Relaxed point defects in FeAsO4 (Pnma)

Each is one defect in a periodic cell, named by the atoms that it adds and removes. Nearby atoms may have rearranged, and its site needn't be the most stable one. Unless it was free, the lattice is the bulk crystal's, which may come from another functional.

One O vacancy (As16Fe16O63), relaxed in r2SCAN+U:
95
Lattice="9.0152 -6.509 0 18.0303 0 0 -9.0152 13.0181 9.7024" pbc="T T T"
Fe 18.018 -3.232 0.003
As 15.134 -4.891 0.137
As 24.139 -4.897 0.131
Fe 8.989 -3.214 0.072
O 7.824 -4.92 0.399
O 16.847 -4.861 0.366
O 14.61 -3.494 0.889
O 23.639 -3.488 0.876
O 7.95 -1.627 0.936
O 16.978 -1.615 0.919
O 5.644 0.207 0.889
O 14.61 0.208 0.873
O 10.113 -3.586 1.527
O 19.142 -3.483 1.526
O 12.441 -1.655 1.483
O 21.464 -1.607 1.5
O 10.115 0.23 1.521
O 3.291 1.557 1.992
O 12.339 1.616 2.033
As 1.504 1.349 2.091
As 10.632 1.623 2.287
Fe 4.503 0.022 2.44
Fe 13.516 -0.024 2.43
Fe 4.397 3.198 2.388
Fe 13.533 3.233 2.446
As 16.387 -1.652 2.53
As 7.379 -1.628 2.545
O 5.681 -1.64 2.819
O 14.693 -1.639 2.808
O 16.994 -0.256 3.226
O 7.909 -0.226 3.276
O -1.114 3.464 3.259
O 7.909 3.459 3.272
O 5.536 1.609 3.377
O 14.581 1.614 3.369
O 19.061 1.531 3.809
O 10.061 1.618 3.89
O 21.436 -0.255 3.993
O 12.417 -0.239 3.978
O 12.428 3.449 3.988
O 3.409 3.457 3.996
O 1.183 4.854 4.425
O 10.202 4.842 4.452
Fe 0.128 3.117 4.66
As 2.885 4.866 4.721
As 11.905 4.852 4.731
Fe 18.053 -0.016 4.816
Fe 9.005 3.222 4.838
Fe -0.032 6.453 4.854
As 6.111 1.612 4.98
As 15.16 1.619 4.975
O 7.818 1.603 5.228
O 16.862 1.602 5.206
O 5.606 3.012 5.737
O 14.636 3.011 5.736
O -1.091 4.9 5.742
O -3.418 6.721 5.737
O 5.628 6.722 5.718
O 7.961 4.841 5.788
O 19.136 3.003 6.319
O 3.449 4.875 6.333
O 12.457 4.851 6.344
O 10.098 2.981 6.409
O 1.105 6.688 6.383
O 10.125 6.711 6.384
O 3.323 8.107 6.878
O 12.334 8.127 6.892
As 1.618 8.087 7.139
As 10.622 8.13 7.113
As 16.389 4.866 7.336
Fe 4.531 6.49 7.262
Fe 13.502 6.488 7.274
Fe 4.499 9.736 7.281
Fe -4.52 9.754 7.277
As 7.406 4.843 7.4
O 5.696 4.857 7.664
O 14.697 4.853 7.668
O -1.155 6.297 8.085
O 7.911 6.26 8.135
O 7.967 10.025 8.119
O -3.469 8.129 8.228
O 5.566 8.13 8.224
O -1.097 9.962 8.173
O 10.055 8.15 8.721
O 3.448 6.292 8.832
O 12.416 6.261 8.832
O 1.055 8.047 8.758
O 3.386 9.963 8.827
O 12.368 10.001 8.819
O 1.171 11.388 9.31
O 10.206 11.51 9.436
Fe -0.068 6.53 9.581
As -6.104 11.414 9.586
As 2.872 11.368 9.571
Fe 9.021 6.535 9.665
